Relaxed surfaces of SnGeTi2Os4 (P4/mmm)

Miller indices refer to the conventional cell with roughly a = 4.4 Å, c = 6.2 Å. A slab's termination, or an adsorbate's site, needn't be the most stable one. Unless it was free, the lattice is the bulk crystal's, which may come from another functional.

A (100) slab (3 Ge, 12 Os, 3 Sn and 6 Ti atoms), relaxed in r2SCAN with the first 8 atoms held:
24
Lattice="4.3707 0 0 0 6.2062 0 0 0 25.6268" pbc="T T F"
Sn 0 0 11.721
Os 2.185 1.604 11.721
Ti 0 3.103 11.721
Os 2.185 4.603 11.721
Ti 2.185 0 13.906
Os 0 1.604 13.906
Ge 2.185 3.103 13.906
Os 0 4.603 13.906
Sn 0 0 6.99
Ti 0 3.103 7.406
Os 2.185 1.533 7.541
Os 2.185 4.674 7.541
Ti 2.185 0 9.523
Os 0 1.602 9.52
Os 0 4.604 9.52
Ge 2.185 3.103 9.554
Sn 0 0 16.126
Os 2.185 1.588 16.092
Ti 0 3.103 16.091
Os 2.185 4.618 16.092
Os 0 1.723 18.189
Os 0 4.483 18.189
Ti 2.185 0 18.269
Ge 2.185 3.103 18.407

A (112) slab (5 Ge, 20 Os, 5 Sn and 10 Ti atoms), relaxed in r2SCAN:
40
Lattice="6.1811 0 0 0 8.7592 0 0 0 23.5326" pbc="T T F"
Sn 0 4.492 6.966
Ge 0 8.644 7.331
Ti 3.091 0.082 7.393
Ti 3.091 4.354 7.444
Os 1.32 2.138 7.519
Os 4.861 2.138 7.519
Os 1.574 6.624 7.536
Os 4.607 6.624 7.536
Ti 0 6.589 9.528
Ti 0 2.238 9.642
Sn 3.091 2.228 9.563
Os 1.527 4.435 9.577
Os 4.654 4.435 9.577
Ge 3.091 6.589 9.574
Os 1.573 8.751 9.552
Os 4.608 8.751 9.552
Os 1.557 6.553 11.701
Os 4.624 6.553 11.701
Sn 0 0.035 11.766
Ti 3.091 0.035 11.766
Os 1.557 2.277 11.832
Os 4.624 2.277 11.832
Ge 0 4.415 11.766
Ti 3.091 4.415 11.766
Ti 0 6.592 13.891
Os 1.573 0.079 13.981
Os 4.608 0.079 13.981
Ti 0 2.241 14.004
Ge 3.091 2.241 13.959
Os 1.527 4.395 13.955
Os 4.654 4.395 13.955
Sn 3.091 6.602 13.969
Os 1.574 2.206 15.997
Os 4.607 2.206 15.997
Os 1.32 6.692 16.013
Os 4.861 6.692 16.013
Ti 3.091 4.476 16.089
Ti 3.091 8.748 16.14
Ge 0 0.186 16.202
Sn 0 4.338 16.566

A (111) slab (8 Ge, 32 Os, 8 Sn and 16 Ti atoms), relaxed in r2SCAN:
64
Lattice="6.1811 0 0 0 13.8663 0 0 0 25.7661" pbc="T T F"
Ti 0 8.096 7.546
Ge 0 1.194 7.643
Sn 3.091 4.031 8.339
Os 1.786 6.446 8.277
Os 4.395 6.446 8.277
Os 1.815 13.373 8.311
Os 4.366 13.373 8.311
Sn 0 11.217 8.364
Ti 0 4.313 8.716
Ti 3.091 10.983 8.77
Os 1.546 2.132 9.396
Os 4.635 2.132 9.396
Os 1.485 9.021 9.36
Os 4.696 9.021 9.36
Ti 0 13.858 10.12
Ge 0 6.939 10.178
Ge 3.091 0.174 10.303
Ti 3.091 7.002 10.264
Os 1.555 4.908 10.785
Os 4.626 4.908 10.785
Os 1.544 11.834 10.776
Os 4.637 11.834 10.776
Ti 3.091 2.848 11.429
Ti 0 9.763 11.415
Sn 0 2.792 11.476
Sn 3.091 9.709 11.467
Os 1.524 0.672 12.213
Os 4.657 0.672 12.213
Os 1.526 7.613 12.228
Os 4.655 7.613 12.228
Ti 0 5.578 12.896
Ge 3.091 5.595 12.902
Ge 0 12.494 12.864
Ti 3.091 12.511 12.87
Os 1.564 10.476 13.538
Os 4.617 10.476 13.538
Os 1.566 3.551 13.553
Os 4.615 3.551 13.553
Ti 0 1.374 14.337
Sn 3.091 1.43 14.29
Sn 0 8.38 14.299
Ti 3.091 8.326 14.351
Os 1.547 6.255 14.99
Os 4.634 6.255 14.99
Os 1.535 13.181 14.981
Os 4.646 13.181 14.981
Ge 0 4.048 15.463
Ti 0 11.087 15.502
Ti 3.091 4.231 15.647
Ge 3.091 11.15 15.588
Os 1.545 2.091 16.37
Os 4.636 2.091 16.37
Os 1.606 9.067 16.406
Os 4.575 9.067 16.406
Ti 0 7.106 16.996
Ti 3.091 13.775 17.05
Sn 0 0.192 17.427
Sn 3.091 6.872 17.402
Os 1.275 4.716 17.455
Os 4.906 4.716 17.455
Os 1.304 11.643 17.489
Os 4.877 11.643 17.489
Ge 3.091 3.029 18.123
Ti 3.091 9.993 18.22

A (113) slab (12 Ge, 48 Os, 12 Sn and 24 Ti atoms), relaxed in r2SCAN:
96
Lattice="6.1811 0 0 0 22.3142 0 0 0 25.0148" pbc="T T F"
Sn 0 8.712 7.396
Ti 0 20.152 7.612
Ge 3.091 1.831 7.967
Os 1.811 10.699 8.063
Os 4.37 10.699 8.063
Ge 0 12.628 8.083
Os 1.803 21.857 8.076
Os 4.378 21.857 8.076
Ti 0 1.688 8.195
Ti 3.091 13.089 8.233
Sn 0 17.303 8.645
Os 1.655 3.745 8.697
Os 4.526 3.745 8.697
Sn 3.091 6.074 8.738
Os 1.301 14.898 8.705
Os 4.88 14.898 8.705
Ti 0 6.007 9.089
Ti 3.091 17.216 9.077
Os 1.553 19.357 9.516
Os 4.629 19.357 9.516
Os 1.547 8.172 9.583
Os 4.635 8.172 9.583
Ti 0 10.316 9.914
Ge 0 21.485 10.011
Ge 3.091 10.219 10.129
Ti 3.091 21.428 10.106
Os 1.502 1.258 10.319
Os 4.679 1.258 10.319
Os 1.573 12.438 10.319
Os 4.608 12.438 10.319
Ti 3.091 3.454 10.741
Sn 3.091 14.663 10.709
Sn 0 3.487 10.767
Ti 0 14.611 10.812
Os 1.574 5.652 11.21
Os 4.607 5.652 11.21
Os 1.541 16.831 11.183
Os 4.64 16.831 11.183
Ge 0 7.742 11.609
Ti 0 18.871 11.626
Ti 3.091 7.7 11.673
Ge 3.091 18.9 11.687
Os 1.523 9.854 12.072
Os 4.658 9.854 12.072
Os 1.509 20.993 12.092
Os 4.672 20.993 12.092
Ti 0 0.898 12.523
Sn 3.091 0.882 12.508
Sn 0 12.043 12.507
Ti 3.091 12.027 12.492
Os 1.567 3.071 12.943
Os 4.614 3.071 12.943
Os 1.582 14.246 12.923
Os 4.599 14.246 12.923
Ti 0 5.225 13.342
Ge 0 16.339 13.327
Ge 3.091 5.183 13.406
Ti 3.091 16.368 13.389
Os 1.516 7.273 13.805
Os 4.665 7.273 13.805
Os 1.549 18.408 13.832
Os 4.632 18.408 13.832
Sn 3.091 9.438 14.247
Ti 3.091 20.628 14.203
Ti 0 9.471 14.274
Sn 0 20.577 14.306
Os 1.517 0.487 14.696
Os 4.664 0.487 14.696
Os 1.588 11.667 14.695
Os 4.593 11.667 14.695
Ge 0 2.705 14.886
Ti 0 13.811 14.909
Ge 3.091 13.754 15.004
Ti 3.091 2.609 15.101
Os 1.544 4.753 15.432
Os 4.637 4.753 15.432
Os 1.538 15.882 15.499
Os 4.643 15.882 15.499
Ti 3.091 6.918 15.926
Ti 0 18.023 15.938
Sn 0 6.851 16.277
Os 1.435 9.18 16.318
Os 4.746 9.18 16.318
Os 1.79 20.342 16.31
Os 4.391 20.342 16.31
Sn 3.091 17.936 16.37
Ti 3.091 11.237 16.82
Ti 0 22.15 16.781
Ge 3.091 0.297 16.932
Os 1.287 13.382 16.938
Os 4.894 13.382 16.938
Os 1.279 2.226 16.952
Os 4.902 2.226 16.952
Ge 0 11.094 17.048
Ti 3.091 15.087 17.402
Sn 3.091 4.213 17.619

A (103) slab (12 Ge, 48 Os, 12 Sn and 24 Ti atoms), relaxed in r2SCAN:
96
Lattice="8.7414 0 0 0 14.5067 0 0 0 25.9191" pbc="T T F"
Sn 0.065 6.581 7.308
Ge 2.357 13.804 7.469
Os 6.735 14.135 7.89
Os 0.013 9.18 8.019
Ge 6.504 10.042 8.042
Os 2.209 1.756 8.082
Os 4.287 8.804 8.184
Ti 4.242 11.512 8.245
Ti 8.724 11.767 8.28
Ti 2.206 4.618 8.44
Ti 6.511 5.004 8.495
Os 0.23 14.493 8.622
Os 4.441 14.356 8.696
Os 2.262 7.279 8.825
Os 6.474 7.469 8.881
Sn 4.52 2.653 8.956
Sn 8.642 2.677 8.971
Ge 2.095 9.859 9.196
Os 6.394 12.175 9.382
Os 2.172 12.413 9.589
Os 4.352 5.345 9.703
Os 0.005 5.302 9.753
Ti 6.59 0.698 10.083
Ti 8.719 7.93 10.139
Ti 2.256 0.731 10.246
Ti 4.347 7.861 10.361
Os 8.662 10.577 10.539
Os 2.203 3.362 10.627
Os 6.576 3.369 10.584
Os 4.321 10.494 10.552
Sn 8.692 13.245 10.998
Ge 2.162 5.982 11.144
Sn 4.385 13.194 11.079
Ge 6.547 5.998 11.158
Os 0.016 1.414 11.577
Os 4.411 1.404 11.567
Os 2.138 8.566 11.551
Os 6.54 8.559 11.573
Ti 6.509 11.21 11.918
Ti 0.023 3.952 12.021
Ti 4.369 3.966 11.993
Ti 2.16 11.196 11.976
Os 8.73 6.576 12.463
Os 6.572 13.965 12.517
Os 4.331 6.545 12.553
Os 2.176 13.901 12.556
Ge 6.578 2.034 12.934
Sn 8.711 9.266 12.941
Ge 2.207 1.981 12.986
Sn 4.341 9.256 12.978
Os 2.201 4.557 13.402
Os 6.546 4.62 13.363
Os 8.701 11.976 13.366
Os 4.359 11.946 13.457
Ti 8.74 0.049 13.926
Ti 4.394 0.063 13.898
Ti 6.531 7.325 13.943
Ti 2.138 7.312 14.001
Os 4.387 2.601 14.342
Os 2.169 9.962 14.346
Os 0.04 2.611 14.353
Os 6.509 9.955 14.368
Sn 0.014 5.328 14.84
Ge 2.176 12.524 14.761
Ge 6.533 12.54 14.775
Sn 4.321 5.277 14.921
Os 2.205 0.646 15.335
Os 6.574 0.653 15.292
Os 4.292 7.944 15.38
Os 8.691 8.028 15.367
Ti 8.717 10.66 15.559
Ti 6.627 3.284 15.673
Ti 2.219 3.316 15.836
Ti 4.348 10.591 15.78
Os 4.376 13.219 16.166
Os 8.722 13.176 16.216
Os 6.542 6.109 16.33
Os 2.023 6.347 16.537
Ge 6.466 8.663 16.723
Sn 4.272 1.338 16.949
Sn 0.149 1.362 16.963
Os 2.103 11.053 17.038
Os 6.633 11.242 17.094
Os 0.07 4.166 17.223
Os 4.601 4.029 17.297
Ti 2.14 13.517 17.424
Ti 6.577 13.904 17.479
Ti 4.353 6.755 17.639
Ti 8.612 7.01 17.674
Os 8.658 9.718 17.735
Os 6.58 2.259 17.837
Ge 2.134 8.479 17.877
Os 4.383 9.341 17.9
Os 2.364 4.387 18.029
Ge 6.728 4.717 18.45
Sn 4.435 11.94 18.611
